Relaxed point defects in Sc6Ta2C7 (C2/m)

Each is one defect in a periodic cell, named by the atoms that it adds and removes. Nearby atoms may have rearranged, and its site needn't be the most stable one. Unless it was free, the lattice is the bulk crystal's, which may come from another functional.

One interstitial H atom (C28HSc24Ta8, net moment 2.6 μB), relaxed in r2SCAN with the lattice free:
61
Lattice="0 -12.9967 0 -1.9119 -19.495 5.3182 -15.017 -38.9901 10.6349" pbc="T T T"
Sc -1.948 -16.25 1.422
Sc -1.963 -9.752 1.428
C -0.961 -21.051 2.659
C -0.959 -17.948 2.658
C -0.959 -14.552 2.658
C -0.961 -11.45 2.659
C -3.809 -22.748 2.767
C -3.809 -16.25 2.768
Sc -2.863 -24.43 3.947
Sc -2.863 -21.067 3.947
Sc -2.869 -17.945 3.936
Sc -2.869 -14.555 3.936
Ta -5.622 -22.748 4.021
Ta -5.618 -16.25 4.017
C -4.713 -30.872 5.318
C -4.713 -27.622 5.318
C -1.916 -25.996 5.318
C -4.715 -24.373 5.316
H -1.916 -22.748 5.318
C -4.715 -21.124 5.316
C -1.916 -19.501 5.318
Ta -3.809 -32.493 6.617
Ta -3.809 -26.001 6.617
Sc -6.555 -37.3 6.697
Sc -6.555 -34.19 6.697
Sc -9.475 -32.497 6.75
Sc -6.558 -30.801 6.699
Sc -6.558 -27.692 6.699
Sc -9.475 -25.996 6.75
C -5.618 -38.996 7.866
C -5.618 -32.495 7.866
C -8.469 -40.693 7.976
C -8.468 -37.295 7.976
C -8.468 -34.195 7.976
C -8.469 -30.797 7.976
C -11.32 -38.993 8.086
C -11.32 -32.497 8.086
Sc -7.462 -45.491 9.202
Sc -7.462 -38.996 9.202
Ta -13.128 -45.496 9.335
Sc -10.383 -43.798 9.255
Sc -10.383 -40.689 9.255
Ta -13.128 -38.991 9.335
Sc -10.379 -37.3 9.253
Sc -10.379 -34.191 9.253
C -12.224 -50.367 10.634
C -9.425 -48.742 10.635
C -12.224 -47.117 10.634
C -12.223 -43.868 10.636
C -9.425 -42.244 10.635
C -12.223 -40.619 10.636
Ta -11.315 -55.24 11.931
Ta -11.319 -48.742 11.935
Sc -14.074 -56.921 12.005
Sc -14.074 -53.559 12.005
Sc -14.069 -50.437 12.016
Sc -14.069 -47.047 12.016
C -13.128 -55.24 13.185
C -13.129 -48.742 13.184
Sc -14.99 -61.739 14.53
Sc -14.975 -55.24 14.524
